Relaxed structures from a DFT study of Zn on Al's site near the interface of amorphous Al2O3 on amorphous InGaZn4O7

They can include metastable forms and reference structures, such as a clean host or a free molecule. Learned potentials proposed many of the starting structures, and made any amorphous part.

A periodic cell (Al51Ga11In11O155Zn45, net moment 1 μB), relaxed in r2SCAN:
273
Lattice="11 0 0 0 11 0 0 0 25.5228" pbc="T T T"
Al 3.613 1.352 0.045
Zn 3.544 4.39 0.046
Zn 0.547 1.334 0.208
O 5.502 3.893 0.172
O 8.551 7.744 0.164
Al 10.67 4.572 0.349
Zn 2.22 6.988 0.411
Zn 5.08 8.63 0.388
Ga 6.635 0.492 0.52
Zn 10.502 7.901 0.451
O 6.993 9.721 0.577
In 7.55 5.806 0.675
O 3.2 8.851 0.794
Zn 8.612 2.285 1.434
O 2.978 5.596 1.434
O 6 7.19 1.427
O 3.947 1.862 1.704
O 10.419 1.543 1.832
O 6.868 1.352 2.125
O 7.755 3.966 2.062
O 10.846 4.458 2.139
O 0.878 7.593 2.09
In 7.747 8.443 2.116
In 5.696 3.182 2.274
Zn 4.453 6.506 2.381
Zn 1.347 5.682 2.587
O 8.674 6.581 2.55
Zn 2.368 8.899 2.644
Zn 10.74 10.877 2.798
O 9.549 9.349 2.933
O 1.681 10.675 3.02
Ga 3.056 0.941 3.065
Zn 0.332 2.755 3.165
O 4.856 4.861 3.311
Zn 10.488 7.677 3.532
In 8.947 4.801 3.631
O 3.805 7.905 3.613
O 6.961 9.589 3.638
O 2.159 2.421 3.803
O 4.405 10.976 3.84
Zn 6.308 0.622 3.869
O 5.504 2.51 4.377
O 1.961 5.454 4.442
Zn 5.288 8.932 4.438
Ga 8.653 10.013 4.586
O 10.201 3.343 4.702
In 3.428 3.822 4.674
O 10.291 0.153 4.779
Zn 5.746 5.723 4.811
O 0.925 8.362 4.844
O 9.964 6.281 5.012
Zn 2.61 7.299 5.061
O 7.571 4.995 5.266
Zn 0.999 10.301 5.274
O 7.693 0.442 5.35
O 6.35 7.36 5.538
Zn 4.312 0.468 5.735
In 0.386 4.801 5.732
O 8.923 8.615 5.756
Zn 9.451 1.568 5.908
Ga 8.122 6.845 5.89
O 4.662 4.645 6.084
O 2.459 0.21 6.2
In 6.468 3.218 6.177
O 5.163 9.751 6.197
O 1.864 3.56 6.622
In 10.74 7.922 6.59
O 3.284 7.759 6.801
Zn 6.707 10.794 6.931
O 5.429 1.447 7.036
Zn 1.549 1.635 7.017
O 8.226 2.465 7.147
Zn 5.367 8.151 7.233
O 0.595 6.147 7.398
O 0.723 9.531 7.406
Zn 2.771 9.577 7.483
O 10.732 1.476 7.574
O 8.751 6.872 7.701
Zn 4.71 5.11 7.954
O 6.268 4.03 8.206
Zn 2.388 6.763 8.156
Zn 9.726 2.862 8.535
Ga 1.991 3.828 8.483
O 5.605 6.756 8.518
O 6.842 9.615 8.453
Zn 4.269 1.189 8.572
Zn 0.057 10.852 8.65
Zn 7.027 2.348 8.793
Zn 7.307 5.626 8.847
O 2.593 2.127 8.885
Zn 10.226 5.712 8.882
O 3.877 10.312 8.915
O 3.127 5.132 9.071
In 8.438 8.485 9.18
O 0.379 3.988 9.321
O 8.79 4.473 9.352
O 2.262 7.888 9.659
O 9.55 10.164 9.729
O 5.721 1.393 9.934
O 8.593 2.052 10.083
O 10.34 7.211 10.124
Zn 5.754 10.223 10.063
O 1.188 10.99 10.261
O 7.532 7.071 10.423
Zn 5.548 7.275 10.379
In 2.875 9.626 10.697
Ga 8.579 0.387 10.846
Ga 1.022 7.319 10.858
In 2.167 1.715 10.979
Ga 8.435 3.698 11.113
Zn 3.5 5.114 11.139
O 4.788 8.844 11.203
O 6.612 3.918 11.346
Zn 0.385 4.377 11.283
Ga 5.432 2.48 11.38
Zn 10.82 10.026 11.446
O 7.198 10.374 11.384
O 3.728 3.198 11.501
O 1.68 5.775 11.695
Zn 8.966 6.946 11.748
O 3.494 0.326 11.833
O 9.625 4.971 11.842
O 4.947 6.14 11.924
O 1.189 8.77 11.986
O 0.722 2.68 12.143
O 9.779 0.43 12.234
O 9.445 8.621 12.666
Zn 6.471 5.31 12.776
O 8.454 2.654 12.87
Zn 4.805 7.88 12.954
Zn 7.807 9.594 13.043
O 5.651 1.645 13.123
Ga 10.191 2.017 13.149
Al 4.148 0.553 13.426
O 8.009 6.22 13.625
Zn 2.093 6.082 13.706
Zn 0.092 8.525 13.683
Zn 9.732 5.331 13.806
O 3.112 7.667 13.812
Zn 4.318 3.272 14.04
Ga 7.124 2.436 14.112
Zn 1.59 2.683 14.147
O 6.385 8.351 14.096
O 3.222 1.665 14.324
O 6.171 4.075 14.347
O 2.713 4.36 14.269
O 0.23 1.261 14.42
O 10.482 3.71 14.402
O 0.227 6.672 14.355
O 4.269 10.036 14.362
O 7.239 10.663 14.611
O 1.263 9.642 14.825
Al 2.893 8.96 14.928
Al 7.571 7.309 14.975
Al 5.82 9.783 15.249
Al 0.387 0.002 15.552
O 7.81 1.911 15.768
O 8.991 7.833 15.902
Al 8.154 0.204 15.981
O 4.312 5.689 16.026
O 9.731 10.43 15.959
Al 10.738 3.749 16.116
Al 2.956 4.421 16.111
Al 5.88 4.785 16.064
Al 0.216 6.686 16.138
O 4.572 3.272 16.205
O 6.777 6.384 16.224
O 1.474 3.253 16.292
O 1.837 5.944 16.374
O 5.335 0.18 16.569
O 10.098 5.401 16.611
O 3.158 8.408 16.585
O 6.335 8.908 16.705
O 7.387 4.168 16.99
Al 9.725 8.977 16.978
O 0.913 0.529 17.071
Al 4.828 1.787 17.117
O 0.327 8.201 17.096
O 9.845 2.847 17.271
Al 3.47 6.566 17.365
Al 7.949 2.541 17.533
Al 8.538 5.382 17.549
Al 1.603 1.998 17.559
O 7.74 0.021 17.726
Al 6.396 7.456 17.786
Al 1.913 8.681 17.849
O 3.279 1.548 17.963
O 3.016 4.718 17.971
Al 6.075 10.251 17.98
O 6.164 2.337 18.209
O 4.996 6.532 18.418
O 7.757 6.607 18.575
O 2.449 7.243 18.663
O 9.479 9.447 18.68
O 2.217 10.057 18.859
O 1.088 2.937 18.971
O 8.754 1.916 19.124
Al 10.174 3.08 19.123
O 9.157 4.587 19.105
O 5.951 8.815 19.077
Al 8.931 0.152 19.246
O 5.091 0.141 19.342
Al 3.332 0.357 19.273
Al 2.48 4.164 19.609
Al 5.763 3.092 19.727
O 3.958 3.099 20.114
O 6.443 4.695 20.061
O 1.101 5.327 20.07
Al 5.174 5.931 20.071
Al 9.994 8.514 20.071
Al 8.165 5.636 20.158
O 0.721 8.429 20.16
O 10.672 0.277 20.273
Al 2.004 6.989 20.349
Al 1.173 10.164 20.439
O 9.333 6.999 20.471
O 3.552 5.563 20.635
Al 5.024 8.642 20.577
O 7.754 10.795 20.565
O 2.448 0.433 20.811
Al 6.109 0.333 20.877
O 10.491 3.056 20.963
O 3.299 8.34 21.002
O 5.93 2.065 21.156
O 5.836 7.151 21.188
Al 0.507 4.41 21.431
Al 10.731 1.451 21.679
O 9.521 9.193 21.655
O 5.294 9.977 21.672
Al 4.302 2.611 21.856
O 2.138 3.791 22.001
O 8.352 5.556 22.028
O 1.818 6.647 22.151
Al 9.023 7.303 22.198
Al 8.403 10.484 22.239
O 0.944 10.079 22.379
O 9.226 1.131 22.536
Al 3.265 5.333 22.51
Al 2.346 0.323 22.601
O 3.969 1.141 22.778
O 4.697 4.076 22.816
Al 2.969 8.067 22.771
O 1.065 1.63 22.931
O 6.831 0.318 23.001
O 10.752 4.837 22.981
O 7.619 7.947 22.999
Al 5.965 7.213 23.084
O 4.201 6.814 23.166
O 10.428 7.5 23.288
O 7.531 3.377 23.401
Al 8.923 4.591 23.353
Al 10.61 9.315 23.391
Al 5.065 10.553 23.4
O 3.252 9.842 23.501
Al 7.889 1.659 23.562
Al 0.808 6.36 23.678
Al 1.634 3.264 23.762
O 8.957 9.947 23.907
Al 6.021 4.217 24.008
O 2.258 5.075 24.079
O 5.74 8.856 24.1
O 6.535 5.875 24.204
O 1.935 7.859 24.247
Al 7.69 8.884 24.558
O 3.018 2.736 24.745
Al 2.114 9.571 25.025
O 5.04 0.409 25.091
O 0.387 3.158 25.101
O 9.057 4.726 25.135
O 0.29 9.535 25.104
O 8.006 1.471 25.285
O 0.329 6.142 25.44
O 2.165 0.328 25.487

A periodic cell (Al51Ga11In11O155Zn45, charge +1), relaxed in r2SCAN:
273
Lattice="11 0 0 0 11 0 0 0 25.5228" pbc="T T T"
O 2.178 0.309 0.02
Zn 3.565 4.384 0.048
Al 3.62 1.341 0.062
Zn 0.553 1.324 0.188
O 5.517 3.89 0.181
O 8.559 7.748 0.179
Al 10.679 4.575 0.355
Zn 2.264 6.945 0.361
Zn 10.519 7.898 0.428
Zn 5.091 8.632 0.388
Ga 6.65 0.497 0.512
O 7.003 9.725 0.59
In 7.559 5.817 0.663
O 3.21 8.826 0.795
Zn 8.625 2.302 1.421
O 2.995 5.591 1.449
O 6.019 7.198 1.453
O 3.964 1.855 1.724
O 10.43 1.549 1.835
O 6.885 1.358 2.124
O 7.764 3.985 2.065
O 0.876 7.598 2.097
In 7.758 8.458 2.123
O 10.849 4.468 2.152
In 5.71 3.186 2.271
Zn 4.467 6.502 2.384
Zn 1.355 5.699 2.579
O 8.706 6.613 2.589
Zn 2.369 8.879 2.622
Zn 10.736 10.887 2.784
O 9.554 9.362 2.967
Ga 3.06 0.939 3.068
O 1.686 10.66 3.067
Zn 0.332 2.765 3.167
O 4.865 4.856 3.334
Zn 10.481 7.66 3.514
In 8.95 4.811 3.634
O 3.816 7.902 3.626
O 6.975 9.607 3.668
O 2.159 2.414 3.818
Zn 6.328 0.616 3.852
O 4.413 10.972 3.855
O 5.53 2.483 4.379
Zn 5.29 8.936 4.43
O 1.957 5.471 4.452
Ga 8.68 10.014 4.609
O 10.197 3.35 4.718
In 3.41 3.841 4.665
O 10.308 0.166 4.792
Zn 5.739 5.742 4.831
O 0.939 8.365 4.849
O 9.953 6.301 5.047
Zn 2.624 7.312 5.075
Zn 1.057 10.318 5.188
O 7.564 5.006 5.269
O 7.718 0.454 5.376
O 6.347 7.373 5.579
Zn 4.322 0.5 5.731
In 0.38 4.818 5.741
O 8.914 8.641 5.819
Zn 9.453 1.568 5.915
Ga 8.13 6.85 5.908
O 4.663 4.624 6.089
O 2.471 0.219 6.198
In 6.471 3.226 6.154
O 5.161 9.764 6.194
O 1.851 3.567 6.626
In 10.758 7.948 6.583
O 3.32 7.776 6.827
Zn 6.707 10.799 6.93
Zn 1.532 1.639 6.993
O 5.436 1.447 7.054
O 8.216 2.47 7.152
Zn 5.386 8.187 7.266
O 0.599 6.172 7.407
O 0.747 9.526 7.441
Zn 2.759 9.595 7.482
O 10.713 1.484 7.566
O 8.723 6.852 7.727
Zn 4.698 5.091 7.957
O 6.283 4.04 8.197
Zn 2.388 6.771 8.168
O 6.766 9.545 8.425
Ga 1.985 3.824 8.489
O 5.601 6.739 8.508
Zn 4.251 1.197 8.582
Zn 9.734 2.875 8.552
Zn 0.042 10.856 8.64
Zn 7.015 2.347 8.787
O 2.559 2.105 8.87
Zn 7.309 5.625 8.852
Zn 10.231 5.726 8.888
O 3.87 10.309 8.927
O 3.124 5.127 9.07
In 8.421 8.471 9.181
O 0.371 3.997 9.324
O 8.788 4.481 9.357
O 2.276 7.852 9.7
O 9.508 10.172 9.683
O 5.716 1.396 9.93
O 8.575 2.057 10.069
O 10.335 7.212 10.148
Zn 5.714 10.216 10.061
O 1.15 10.977 10.268
O 7.512 7.06 10.418
Zn 5.522 7.249 10.379
In 2.847 9.611 10.708
Ga 8.553 0.39 10.818
Ga 1.019 7.298 10.896
In 2.145 1.709 10.977
Ga 8.416 3.694 11.122
Zn 3.465 5.11 11.182
O 4.78 8.834 11.192
O 6.593 3.922 11.334
Zn 0.372 4.385 11.299
O 7.184 10.345 11.337
Ga 5.408 2.489 11.38
O 3.7 3.189 11.44
Zn 10.777 10.002 11.437
O 1.665 5.766 11.747
O 3.491 0.319 11.803
O 9.603 4.962 11.847
Zn 8.945 6.942 11.755
O 4.936 6.141 11.923
O 1.171 8.782 11.984
O 0.695 2.673 12.123
O 9.748 0.425 12.206
O 9.434 8.662 12.616
Zn 6.462 5.306 12.781
O 8.44 2.642 12.864
Zn 4.797 7.879 12.961
Zn 7.78 9.606 13.036
O 5.624 1.652 13.12
Ga 10.177 2.008 13.129
Al 4.123 0.55 13.406
O 8.002 6.25 13.602
Zn 0.063 8.546 13.69
Zn 9.716 5.332 13.816
Zn 2.071 6.083 13.836
O 3.091 7.68 13.788
Ga 7.119 2.422 14.121
Zn 4.334 3.241 14.11
O 6.375 8.377 14.071
Zn 1.559 2.702 14.157
O 3.17 1.657 14.285
O 6.193 4.074 14.339
O 2.72 4.327 14.257
O 0.157 6.698 14.31
O 4.257 10.046 14.349
O 0.234 1.246 14.379
O 10.501 3.71 14.395
O 7.229 10.686 14.595
O 1.256 9.648 14.805
Al 2.886 8.966 14.932
Al 7.546 7.329 14.969
Al 5.804 9.808 15.251
Al 0.382 0.003 15.54
O 7.816 1.913 15.771
O 8.953 7.872 15.881
O 9.729 10.437 15.943
Al 8.147 0.202 15.983
O 4.32 5.668 16.005
Al 10.743 3.774 16.121
Al 2.93 4.427 16.142
Al 5.889 4.778 16.063
Al 0.251 6.693 16.105
O 4.6 3.24 16.171
O 1.848 5.977 16.221
O 6.734 6.398 16.193
O 1.468 3.244 16.277
O 5.343 0.188 16.56
O 10.107 5.426 16.594
O 3.164 8.425 16.579
O 6.326 8.913 16.69
O 7.403 4.184 16.982
Al 9.72 8.979 16.97
O 0.911 0.537 17.052
Al 4.842 1.788 17.134
O 0.324 8.208 17.067
O 9.841 2.877 17.267
Al 3.451 6.5 17.378
Al 7.957 2.552 17.537
Al 1.613 1.996 17.553
Al 8.575 5.367 17.569
O 7.741 0.014 17.724
Al 6.39 7.456 17.772
Al 1.917 8.671 17.833
O 3.284 1.539 17.956
O 3.083 4.686 17.958
Al 6.078 10.246 17.976
O 6.174 2.352 18.217
O 4.992 6.545 18.414
O 7.759 6.599 18.549
O 2.42 7.218 18.643
O 9.488 9.448 18.675
O 2.209 10.05 18.849
O 1.09 2.935 18.952
O 8.773 1.91 19.112
Al 10.19 3.076 19.128
O 9.17 4.586 19.121
O 5.965 8.815 19.073
Al 8.938 0.147 19.248
O 5.093 0.141 19.329
Al 3.33 0.347 19.268
Al 2.516 4.174 19.541
Al 5.753 3.097 19.739
O 3.953 3.088 20.128
O 6.446 4.699 20.062
O 1.126 5.3 20.074
Al 5.176 5.935 20.063
Al 9.993 8.515 20.07
Al 8.158 5.635 20.162
O 0.72 8.413 20.164
O 10.678 0.263 20.276
Al 2.008 6.971 20.344
Al 1.178 10.148 20.437
O 9.305 7.011 20.465
O 3.563 5.564 20.641
Al 5.033 8.642 20.573
O 7.758 10.798 20.566
O 2.452 0.421 20.809
Al 6.109 0.336 20.865
O 10.519 3.036 20.965
O 3.303 8.337 20.991
O 5.927 2.062 21.164
O 5.846 7.152 21.186
Al 0.551 4.378 21.436
Al 10.742 1.433 21.686
O 9.526 9.191 21.661
O 5.297 9.981 21.669
Al 4.285 2.614 21.866
O 2.167 3.771 22.048
O 8.366 5.552 22.034
O 1.826 6.637 22.152
Al 9.024 7.301 22.197
Al 8.404 10.482 22.241
O 0.954 10.066 22.377
O 9.233 1.126 22.537
Al 3.279 5.331 22.516
Al 2.353 0.314 22.598
O 3.969 1.14 22.791
O 4.708 4.075 22.83
Al 2.969 8.068 22.761
O 6.837 0.314 23.016
O 1.069 1.612 22.956
O 10.777 4.821 22.981
O 7.625 7.941 23.008
Al 5.969 7.215 23.083
O 4.206 6.823 23.168
Al 8.948 4.583 23.35
O 10.429 7.492 23.293
O 7.547 3.379 23.408
Al 10.614 9.311 23.384
Al 5.071 10.561 23.399
O 3.257 9.843 23.508
Al 7.897 1.66 23.559
Al 0.811 6.354 23.67
Al 1.644 3.259 23.782
O 8.963 9.944 23.912
Al 6.037 4.216 24.01
O 2.279 5.085 24.104
O 5.752 8.861 24.107
O 6.53 5.88 24.218
O 1.934 7.862 24.24
Al 7.696 8.885 24.56
O 3.017 2.727 24.775
Al 2.121 9.563 25.028
O 5.048 0.406 25.103
O 0.391 3.157 25.116
O 9.069 4.731 25.137
O 0.296 9.54 25.103
O 8.022 1.476 25.286
O 0.344 6.141 25.444

A periodic cell (Al51Ga11In11O155Zn45, charge -1), relaxed in r2SCAN:
273
Lattice="11 0 0 0 11 0 0 0 25.5228" pbc="T T T"
Al 3.613 1.341 0.052
Zn 3.548 4.381 0.056
Zn 0.544 1.315 0.211
O 5.498 3.869 0.179
O 8.561 7.752 0.173
Al 10.672 4.566 0.351
Zn 2.236 6.964 0.384
Zn 5.079 8.63 0.384
Ga 6.639 0.494 0.522
Zn 10.511 7.899 0.468
O 7.004 9.726 0.575
In 7.56 5.812 0.678
O 3.199 8.836 0.789
Zn 8.613 2.284 1.445
O 2.978 5.595 1.442
O 5.996 7.197 1.43
O 3.947 1.851 1.711
O 10.419 1.541 1.837
O 6.866 1.351 2.131
O 7.755 3.964 2.066
O 10.845 4.458 2.14
O 0.865 7.596 2.1
In 7.744 8.448 2.118
In 5.694 3.183 2.28
Zn 4.45 6.513 2.388
O 8.653 6.577 2.55
Zn 1.34 5.692 2.586
Zn 2.362 8.898 2.634
Zn 10.744 10.876 2.804
O 9.545 9.354 2.931
O 1.681 10.675 3.005
Ga 3.049 0.942 3.072
Zn 0.325 2.757 3.168
O 4.848 4.864 3.314
In 8.937 4.805 3.638
Zn 10.485 7.691 3.554
O 3.796 7.911 3.616
O 6.953 9.601 3.631
O 2.153 2.426 3.803
Zn 6.293 0.632 3.881
O 4.395 10.981 3.855
O 5.508 2.519 4.375
O 1.952 5.466 4.442
Zn 5.287 8.931 4.441
Ga 8.64 10.027 4.579
O 10.192 3.346 4.704
In 3.412 3.831 4.681
O 10.279 0.163 4.776
Zn 5.734 5.723 4.816
O 0.906 8.368 4.867
O 9.954 6.278 5.005
Zn 2.596 7.316 5.068
O 7.561 5.002 5.272
Zn 0.964 10.303 5.313
O 7.686 0.453 5.354
O 6.334 7.364 5.534
In 0.377 4.811 5.733
O 8.915 8.614 5.724
Zn 4.291 0.45 5.756
Zn 9.441 1.583 5.912
Ga 8.104 6.855 5.891
O 4.649 4.65 6.088
O 2.438 0.21 6.21
In 6.455 3.221 6.186
O 5.183 9.759 6.193
O 1.859 3.575 6.616
In 10.708 7.926 6.615
O 3.27 7.784 6.805
Zn 6.707 10.813 6.947
O 5.411 1.454 7.032
Zn 1.551 1.648 7.036
O 8.21 2.469 7.156
Zn 5.361 8.176 7.248
O 0.585 6.156 7.395
O 0.676 9.559 7.404
Zn 2.724 9.58 7.517
O 10.721 1.504 7.564
O 8.752 6.904 7.694
Zn 4.696 5.119 7.963
O 6.259 4.05 8.202
Zn 2.381 6.772 8.157
Zn 9.715 2.882 8.545
Ga 1.976 3.849 8.485
O 5.591 6.769 8.514
O 6.836 9.614 8.457
Zn 4.26 1.213 8.582
Zn 0.029 10.89 8.655
Zn 7.021 2.382 8.814
O 2.577 2.144 8.868
Zn 7.293 5.65 8.859
Zn 10.213 5.73 8.892
O 3.866 10.33 8.906
O 3.111 5.154 9.067
In 8.443 8.507 9.222
O 0.358 4.011 9.309
O 8.773 4.496 9.348
O 2.21 7.942 9.621
O 9.521 10.221 9.729
O 5.713 1.416 9.93
O 8.576 2.087 10.1
O 10.309 7.252 10.103
Zn 5.733 10.236 10.062
O 1.179 0.034 10.246
O 7.515 7.082 10.428
Zn 5.534 7.289 10.379
In 2.855 9.652 10.694
Ga 0.991 7.366 10.849
Ga 8.546 0.422 10.868
In 2.16 1.745 10.99
Ga 8.427 3.73 11.128
Zn 3.461 5.13 11.178
O 4.76 8.852 11.195
O 6.601 3.931 11.345
Zn 0.362 4.414 11.291
Ga 5.417 2.494 11.389
O 3.715 3.214 11.441
O 7.162 10.405 11.387
Zn 10.801 10.115 11.451
O 1.649 5.817 11.666
O 3.518 0.349 11.801
O 9.6 5.012 11.844
Zn 8.941 6.969 11.786
O 4.93 6.152 11.908
O 1.164 8.834 11.948
O 0.696 2.712 12.104
O 9.746 0.503 12.244
O 9.396 8.696 12.596
Zn 6.444 5.325 12.774
O 8.471 2.746 12.925
Zn 4.749 7.874 12.953
O 5.671 1.654 13.12
Zn 7.753 9.608 13.052
Ga 10.205 2.083 13.19
Al 4.154 0.552 13.408
O 7.973 6.247 13.623
Zn 0.036 8.617 13.634
Zn 1.987 6.07 13.749
Zn 9.669 5.295 13.846
O 3.041 7.657 13.767
Ga 7.12 2.476 14.133
Zn 4.31 3.274 14.103
O 6.325 8.361 14.086
Zn 1.593 2.703 14.172
O 0.115 6.778 14.233
O 3.227 1.669 14.276
O 6.157 4.109 14.346
O 2.734 4.379 14.255
O 0.276 1.229 14.355
O 10.616 3.768 14.424
O 4.221 10.034 14.356
O 7.194 10.663 14.625
O 1.233 9.65 14.806
Al 2.845 8.931 14.91
Al 7.501 7.323 14.976
Al 5.762 9.792 15.254
Al 0.386 0.024 15.541
O 7.851 1.921 15.777
O 8.845 8.012 15.867
Al 8.121 0.2 15.986
O 4.207 5.728 16.032
Al 0.063 6.736 16.014
O 9.727 10.5 15.958
Al 10.996 4.071 16.147
Al 5.799 4.795 16.069
O 1.591 3.087 16.248
O 4.615 3.276 16.201
Al 2.866 4.426 16.158
O 1.302 5.518 16.232
O 6.718 6.395 16.243
O 9.804 5.572 16.422
O 3.07 8.323 16.548
O 5.341 0.206 16.561
O 6.158 8.885 16.716
O 7.306 4.181 16.989
O 0.268 8.193 17.043
Al 9.693 9.035 16.962
O 0.914 0.452 17.094
Al 4.856 1.809 17.138
O 9.972 3.098 17.212
Al 1.621 1.926 17.544
Al 8.043 2.635 17.472
Al 8.445 5.406 17.517
Al 3.534 6.46 17.518
O 7.73 10.904 17.714
Al 6.384 7.479 17.811
Al 1.865 8.632 17.809
O 3.301 1.505 17.968
O 3.095 4.711 17.977
Al 6.049 10.238 17.973
O 6.211 2.31 18.237
O 5.016 6.569 18.505
O 7.728 6.617 18.596
O 2.383 7.191 18.641
O 9.514 9.438 18.688
O 8.889 1.87 18.938
O 1.129 2.904 18.944
O 2.219 9.988 18.855
Al 10.238 3.125 19.045
O 9.112 4.576 19.079
O 6.014 8.827 19.119
Al 8.945 0.127 19.204
O 5.082 0.112 19.337
Al 3.324 0.303 19.258
Al 2.5 4.141 19.504
Al 5.751 3.083 19.727
O 3.952 3.091 20.132
O 6.443 4.678 20.09
O 1.122 5.277 20.074
Al 5.185 5.912 20.134
Al 9.997 8.489 20.071
Al 8.161 5.625 20.155
O 0.72 8.389 20.185
O 10.686 0.242 20.289
Al 2.007 6.945 20.351
Al 1.179 10.123 20.439
O 9.335 6.977 20.475
Al 5.049 8.631 20.588
O 7.778 10.852 20.555
O 3.558 5.568 20.669
Al 6.109 0.33 20.844
O 2.456 0.387 20.805
O 10.505 3.041 20.917
O 3.318 8.319 20.996
O 5.922 2.051 21.161
O 5.854 7.145 21.227
Al 0.543 4.361 21.432
O 9.5 9.175 21.649
Al 10.735 1.445 21.653
O 5.317 9.978 21.674
Al 4.284 2.607 21.859
O 8.35 5.545 22.036
O 2.156 3.763 22.055
O 1.819 6.63 22.158
Al 9.017 7.291 22.198
Al 8.417 10.5 22.227
O 0.958 10.038 22.388
O 9.237 1.145 22.536
Al 3.266 5.319 22.526
Al 2.346 0.303 22.595
O 3.961 1.133 22.786
O 4.703 4.066 22.832
Al 2.969 8.057 22.764
O 1.06 1.607 22.925
O 6.848 0.309 23.023
O 10.763 4.806 22.975
O 7.627 7.922 23.031
Al 5.966 7.207 23.11
O 4.199 6.809 23.189
O 10.426 7.484 23.286
O 7.537 3.37 23.412
Al 8.934 4.579 23.351
Al 10.615 9.296 23.393
Al 5.074 10.557 23.396
O 3.263 9.83 23.5
Al 7.899 1.654 23.57
Al 0.805 6.347 23.675
Al 1.632 3.247 23.777
O 8.971 9.948 23.899
Al 6.026 4.204 24.019
O 2.26 5.077 24.106
O 5.746 8.857 24.104
O 6.526 5.865 24.231
O 1.928 7.856 24.241
Al 7.703 8.891 24.559
O 3.011 2.727 24.766
Al 2.115 9.56 25.018
O 5.043 0.406 25.096
O 0.381 3.143 25.11
O 9.062 4.725 25.134
O 0.291 9.528 25.11
O 8.018 1.47 25.295
O 0.329 6.138 25.442
O 2.167 0.315 25.488
